Relaxed structures: amorphous Ge19As14S67

A learned potential made each cell by melting and quenching, and set its density. DFT then relaxed only the atoms.

A cell of the glass (As12Ge15S54), relaxed in r2SCAN-D3:
81
Lattice="13.4182 0 0 0 13.4182 0 0 0 13.4182" pbc="T T T"
S 2.777 5.858 0.083
S 9.097 11.461 0.095
S 0.152 8.939 0.194
Ge 2.178 9.907 0.252
S 2.171 12.091 0.333
S 6.652 5.545 0.59
S 5.971 7.458 0.727
S 12.432 5.622 1.318
Ge 3.887 7.131 1.519
S 11.378 3.963 1.792
S 7.99 0.572 1.893
As 2.272 4.594 1.965
S 3.109 9.144 2.128
As 1.242 12.127 2.441
S 0.66 1.096 2.514
S 4.446 1.95 2.476
S 0.514 5.893 2.704
S 9.718 0.879 2.952
S 3.746 5.739 3.261
S 7.24 3.603 3.538
S 10.407 4.633 3.554
Ge 2.6 1.197 3.677
S 2.963 12.338 3.801
Ge 9.228 2.805 4.056
Ge 5.816 2.033 4.188
As 0.008 3.021 4.281
S 11.155 11.381 4.473
S 6.679 0.039 4.843
S 2.062 3.08 4.987
As 1.735 8.198 5.106
S 11.874 7.759 5.281
S 12.791 1.103 5.439
S 3.918 8.741 5.389
Ge 12.334 9.918 5.62
S 1.026 10.307 5.806
S 7.998 10.402 5.857
S 9.329 2.238 6.246
S 4.991 2.547 6.242
As 9.848 11.672 6.328
As 7.985 8.288 6.587
Ge 5.836 0.588 6.832
S 1.614 6.989 7.048
Ge 10.41 7.992 6.97
S 10.668 3.517 7.116
S 5.304 6.162 7.133
Ge 12.475 2.178 7.289
Ge 3.698 7.66 7.32
S 4.393 12.414 7.43
S 11.115 10.203 7.608
S 0.642 3.507 8.176
S 8.04 4.997 8.376
S 7.247 0.795 8.534
S 10.856 6.656 8.639
S 7.837 8.583 8.811
S 12.361 0.725 9.02
As 5.843 4.883 8.959
S 4.235 8.978 9.009
As 7.164 12.01 9.169
Ge 3.986 12.854 9.596
As 8.791 6.671 9.699
S 3.569 1.66 9.889
S 0.482 8.79 9.905
Ge 0.178 2.311 9.985
S 2.039 11.868 9.977
S 9.307 12.351 9.976
Ge 2.499 9.698 10.202
S 5.806 6.308 10.726
S 5.675 12.151 10.903
As 10.373 2.445 11.134
S 2 1.769 11.207
S 12.378 3.407 11.535
S 10.657 8.935 11.478
Ge 10.195 11.123 11.646
S 12.323 11.828 11.649
S 7.406 3.213 11.732
Ge 12.776 9.643 11.664
S 9.206 4.252 11.957
S 3.525 9.156 12.086
As 5.64 4.556 12.213
S 10.534 1.163 13.027
As 8.503 0.227 13.096

A cell of the glass (As10Ge15S52), relaxed in r2SCAN-D3:
77
Lattice="13.1964 0 0 0 13.1964 0 0 0 13.1964" pbc="T T T"
S 12.603 6.03 0.409
S 9.488 10.386 0.392
Ge 1.716 9.096 0.675
S 3.402 10.554 0.741
S 5.313 4.767 0.75
S 12.216 2.84 1.439
S 2.678 7.205 1.457
Ge 7.006 3.537 1.589
As 1.214 2.206 1.803
S 0.847 0.007 2.142
S 12.33 4.711 2.134
S 8.811 4.678 2.216
S 0.118 9.536 2.165
S 9.373 0.632 2.264
S 3.766 10.446 2.765
S 6.041 2.087 2.98
Ge 3.584 8.244 3.211
As 0.384 7.654 3.455
Ge 7.657 0.739 3.684
S 3.467 4.456 3.922
S 5.522 7.45 3.937
S 10.742 11.293 4.072
S 6.655 11.959 4.062
Ge 10.462 0.261 4.21
Ge 8.596 5.537 4.249
S 8.798 7.779 4.181
Ge 0.805 0.171 4.38
S 2.128 8.025 4.851
S 2.786 1.086 5.01
S 12.22 1.406 4.98
Ge 5.009 5.612 5.072
S 12.372 8.435 5.339
S 0.964 11.388 5.298
S 10.487 5.183 5.432
S 8.861 1.202 5.512
S 6.996 4.651 5.505
Ge 2.669 3.224 5.625
Ge 10.406 7.398 5.654
Ge 11.982 10.865 5.986
S 4.409 10.598 6.111
As 5.955 12.281 6.206
S 0.711 3.821 6.447
S 4.138 5.656 7.16
S 4.18 3.591 7.294
S 7.611 11.102 7.252
S 9.789 8.186 7.631
As 3.111 11.309 7.853
S 2.385 9.244 8.627
As 1.232 3.413 8.693
As 11.644 8.96 8.708
As 13.02 0.563 8.786
S 1.99 1.258 8.762
S 6.25 8.341 8.869
Ge 6.519 10.548 9.112
S 10.446 10.827 9.198
S 12.374 2.688 9.353
S 4.721 11.873 9.353
S 6.698 5.256 10.372
S 11.329 7.786 10.648
S 13.194 12.585 10.743
Ge 5.813 7.271 10.795
As 3.138 9.229 10.763
S 9.334 7.579 10.925
S 4.592 2.495 10.985
S 3.615 7.012 10.968
S 7.564 11.188 10.963
As 10.982 12.091 11
S 1.068 9.017 11.749
Ge 8.348 9.332 11.943
Ge 6.019 3.897 12.019
S 0.085 4.924 12.094
As 1.649 2.126 12.536
S 2.056 4.371 12.472
S 3.839 1.458 12.593
S 6.536 8.223 12.682
S 11.346 10.633 12.729
S 7.718 2.689 12.851

A cell of the glass (As12Ge15S54), relaxed in r2SCAN-D3:
81
Lattice="13.4182 0 0 0 13.4182 0 0 0 13.4182" pbc="T T T"
Ge 0.08 9.539 0.09
S 12.214 11.347 0.132
S 12.719 4.696 0.238
S 13.389 1.201 0.295
S 9.7 8.34 0.335
S 8.675 12.74 0.342
S 2.301 9.846 0.388
As 7.683 1.377 0.719
S 2.524 6.29 0.777
Ge 7.571 8.024 0.982
As 1.416 4.307 1.089
S 6.494 9.785 1.802
S 13.066 8.358 1.925
S 9.124 2.576 1.97
S 6.035 0.791 2.168
Ge 10.885 7.968 2.174
S 7.241 6.735 2.763
S 10.805 5.852 2.89
As 10.503 1.274 3.27
S 1.031 4.528 3.301
As 5.864 8.4 3.516
S 0.071 11.568 3.803
S 4.606 4.798 4.013
As 2.657 6.012 3.985
Ge 7.104 0.844 4.098
S 10.274 8.96 4.08
S 9.041 13.211 4.138
S 10.656 3.064 4.706
As 0.443 0.132 4.849
Ge 10.537 6.865 4.841
S 7.099 2.848 5.087
S 7.155 9.202 5.222
S 1.884 9.094 5.57
S 5.891 13.185 5.642
As 0.409 10.769 5.916
S 11.891 0.032 6.081
S 8.919 6.017 6.102
S 12.374 6.641 6.1
Ge 4.198 4.473 6.173
S 2.346 5.68 6.212
S 1.817 12.551 6.32
Ge 11.654 2.188 6.482
Ge 5.903 1.755 6.627
As 5.558 10.046 6.568
S 3.764 2.396 6.793
S 0.137 3.231 7.033
S 4.6 8.134 7.312
S 5.916 5.207 7.407
S 9.222 7.288 7.694
As 2.707 9.264 7.699
Ge 11.435 7.06 8.06
S 7.143 10.436 8.179
S 10.548 2.649 8.371
S 6.922 1.896 8.599
S 4.35 12.752 8.576
S 11.854 9.113 8.831
Ge 12.473 3.617 8.939
S 1.811 7.58 8.945
Ge 6.112 3.886 9.211
Ge 5.872 11.483 9.643
S 12.151 5.696 9.685
Ge 0.322 8.832 10.013
S 0.936 10.979 10.062
S 3.42 0.056 10.264
S 4.185 3.656 10.299
S 0.391 2.792 10.541
S 7.71 4.766 10.487
S 4.566 10.066 10.814
S 7.23 12.737 10.884
S 11.202 0.353 11.085
Ge 2.874 11.479 11.112
S 10.542 2.062 11.999
S 13.243 7.934 11.973
As 13.103 12.986 12.183
S 3.126 6.011 12.258
Ge 12.601 2.849 12.431
As 4.522 4.23 12.429
As 6.921 5.175 12.548
S 6.457 7.388 12.561
S 7.087 11.906 12.845
S 2.572 11.816 13.308

A cell of the glass (As10Ge15S52), relaxed in r2SCAN-D3:
77
Lattice="13.1964 0 0 0 13.1964 0 0 0 13.1964" pbc="T T T"
S 7.385 9.354 0.004
S 4.82 0.303 0.072
Ge 6.091 6.339 0.341
As 0.396 1.272 0.971
As 4.497 2.104 1.407
S 1.36 3.378 1.35
S 6.528 3.146 1.541
Ge 3.965 7.803 1.753
S 10.274 10.529 1.76
S 3.899 10.041 2.012
As 8.239 9.436 2.094
S 1.766 13.075 2.129
S 2.127 6.789 2.515
S 5.851 6.877 2.501
S 6.967 11.249 2.647
S 11.422 4.867 2.83
S 4.946 0.923 3.279
S 9.276 1.925 3.286
S 5.295 10.388 3.476
S 12.189 0.243 3.615
S 11.859 6.492 3.998
Ge 9.894 3.882 4.174
S 8.044 5.126 4.22
As 1.161 0.048 4.288
S 4.464 4.232 4.343
Ge 1.829 7.346 4.641
S 1.254 9.518 4.597
Ge 3.809 2.145 4.729
S 1.591 2.251 4.674
Ge 10.618 1.147 4.901
S 10.597 9.47 5.042
S 0.167 5.991 5.34
S 7.206 8.315 5.799
S 10.912 3.092 6.004
S 3.6 7.284 6.024
Ge 7.693 6.165 6.16
S 9.461 12.953 6.183
Ge 4.217 5.158 6.329
S 4.596 1.088 6.523
Ge 10.708 11.143 6.515
Ge 9.268 8.58 6.614
Ge 0.909 10.101 6.719
S 12.757 11.908 6.794
S 9.581 6.471 7.303
S 6.149 5.212 7.485
S 2.872 10.875 7.474
S 2.662 4.165 7.576
S 0.082 8.412 7.834
Ge 3.539 2.169 8.146
S 9.61 10.122 8.174
As 6.997 2.002 8.445
S 1.653 1.053 8.689
Ge 2.202 12.107 9.199
S 7.365 13.096 9.25
S 12.249 5.733 9.55
S 5.103 2.546 9.675
S 8.458 2.951 9.911
As 0.675 8.982 9.997
As 12.684 3.555 10.067
S 0.349 11.234 10.106
S 3.891 12.165 10.617
S 10.792 0.166 10.743
Ge 8.695 0.887 10.715
S 1.586 3.868 10.912
S 11.81 8.754 10.904
As 11.599 6.604 11.534
As 3.31 0.9 11.682
S 11.737 3.46 12.149
S 1.137 0.309 12.294
S 7.86 7.427 12.663
Ge 0.501 4.358 12.789
S 4.101 7.105 12.83
S 8.298 0.684 12.879
S 0.231 6.551 12.928
As 10.503 0.073 13.009
S 6.582 4.203 12.986
S 10.451 11.004 12.983

A cell of the glass (As12Ge15S54), relaxed in r2SCAN-D3:
81
Lattice="13.4182 0 0 0 13.4182 0 0 0 13.4182" pbc="T T T"
S 10.772 3.348 0.033
S 12.738 10.686 0.058
As 12.955 8.48 0.622
S 7.082 10.071 0.839
S 2.454 6.918 0.875
S 4.328 7.708 1.162
As 8.091 13.39 1.324
S 13.153 0.689 1.443
As 10.991 11.114 1.362
S 11.271 13.357 1.774
As 10.864 4.447 2.022
S 13.138 4.799 2.139
S 6.98 1.763 2.256
As 6.659 11.673 2.407
S 3.834 5.002 3.216
S 0.24 9.764 3.304
S 1.389 11.436 3.314
S 10.608 2.686 3.429
S 11.684 10.242 3.418
S 8.483 11.338 3.695
Ge 8.416 2.623 3.76
S 7.508 4.674 3.894
S 2.646 3.549 4.051
Ge 0.685 4.664 4.159
S 4.274 8.56 4.168
S 10.796 6.496 4.524
Ge 3.534 6.558 4.832
S 1.291 6.684 4.933
Ge 8.803 5.802 5.299
S 4.015 11.932 5.399
S 7.652 7.708 5.505
As 1.713 11.911 5.569
S 8.559 1.568 5.717
S 12.925 3.586 5.686
As 6.642 0.388 5.814
As 7.55 11.462 5.783
Ge 3.84 9.792 5.966
Ge 11.565 5.274 6.248
S 1.681 9.837 6.481
S 4.499 5.92 6.757
S 9.471 11.986 6.795
S 9.584 4.698 7.085
Ge 6.121 7.439 7.119
S 12.013 9.808 7.091
S 5.22 9.397 7.647
S 12.847 6.362 7.678
As 9.857 9.982 7.816
S 6.618 0.021 8.049
S 6.558 3.514 8.232
As 4.46 0.598 8.425
S 13.246 12.669 8.528
S 7.396 7.078 8.924
S 3.496 11.982 8.911
S 11.458 6.889 9.142
Ge 12.557 10.6 9.097
S 1.05 2.446 9.339
S 5.472 4.097 9.743
S 10.506 10.604 9.931
S 0.664 9.37 10.192
Ge 0.263 0.562 10.284
S 1.273 5.827 10.516
S 7.093 10.386 10.548
Ge 13.054 7.395 10.622
Ge 6.492 8.233 10.615
S 4.713 1.038 10.651
As 13.383 3.965 10.725
S 4.355 7.703 10.918
Ge 3.498 12.646 11.023
S 11.774 0.913 11.387
As 6.647 4.068 11.554
S 1.484 12.992 11.869
S 7.35 7.232 12.43
S 11.77 7.369 12.423
Ge 6.409 11.275 12.507
S 7.293 13.341 12.609
S 0.9 3.291 12.678
S 4.189 11.287 12.656
Ge 5.188 6.735 12.762
S 4.892 4.542 12.862
S 1.587 8.385 13.081
Ge 12.556 2.033 13.169

A cell of the glass (As10Ge15S52), relaxed in r2SCAN-D3:
77
Lattice="13.1964 0 0 0 13.1964 0 0 0 13.1964" pbc="T T T"
As 6.688 0.957 0.391
S 7.5 9.098 0.422
S 1.474 9.693 0.425
S 8.068 2.795 0.624
S 10.933 0.722 0.764
S 1.177 13.069 1.092
S 4.31 7.631 1.285
Ge 5.511 9.557 1.255
S 0.942 6.411 1.649
S 7.661 12.665 1.825
Ge 2.252 8.245 1.893
As 0.376 11.134 1.882
S 5.429 2.073 2.097
S 4.298 0.443 2.626
S 0.374 3.185 3.255
Ge 6.023 12.377 3.274
S 5.466 10.21 3.398
Ge 1.28 5.212 3.454
S 1.979 11.112 3.482
S 3.39 4.375 3.613
S 10.601 5.174 3.921
S 9.438 11.105 3.942
S 10.659 1.485 3.996
S 1.868 9.119 3.955
S 11.516 8.678 4.195
As 5.008 5.866 4.322
Ge 11.738 3.364 4.524
S 6.375 4.231 5.048
Ge 11.76 6.673 5.09
S 0.759 6.275 5.323
As 9.633 9.281 5.308
S 6.561 13.053 5.355
Ge 8.67 12.444 5.54
S 10.057 0.96 5.934
S 5.136 2.916 6.056
As 3.162 4.061 6.295
S 3.966 6.171 6.301
S 3.42 13.076 6.4
S 12.349 3.342 6.666
As 0.01 12.516 6.664
S 1.731 0.824 7.088
S 10.584 10.354 7.079
S 11.008 6.838 7.165
S 4.67 9.689 7.537
S 1.085 10.649 7.476
S 8.814 11.318 7.482
S 8.911 3.915 7.8
Ge 11.004 4.699 7.835
Ge 3.221 11.333 7.804
S 1.927 7.521 8.436
S 12.072 0.069 8.452
As 5.614 4.654 8.771
S 3.376 4.034 8.875
S 12.182 4.595 9.71
Ge 3.028 6.157 9.768
As 4.65 9.648 9.857
S 3.675 11.763 9.923
Ge 8.522 3.57 9.972
S 6.848 9.915 10.04
As 0.499 12.874 9.992
S 6.367 3.024 10.145
S 5.174 6.437 10.193
S 12.06 8.219 10.25
As 1.164 8.399 10.438
S 9.802 1.898 10.622
S 8.79 5.513 11.017
S 0.331 1.601 11.261
Ge 10.966 5.355 11.43
S 1.737 6.465 11.53
S 12.436 11.665 11.489
S 8.204 12.485 11.845
S 11.59 7.421 12.063
Ge 6.989 10.769 12.126
Ge 12.754 0.228 12.798
Ge 9.964 2.344 12.808
S 4.85 11.03 12.929
S 11.353 4.072 13.191
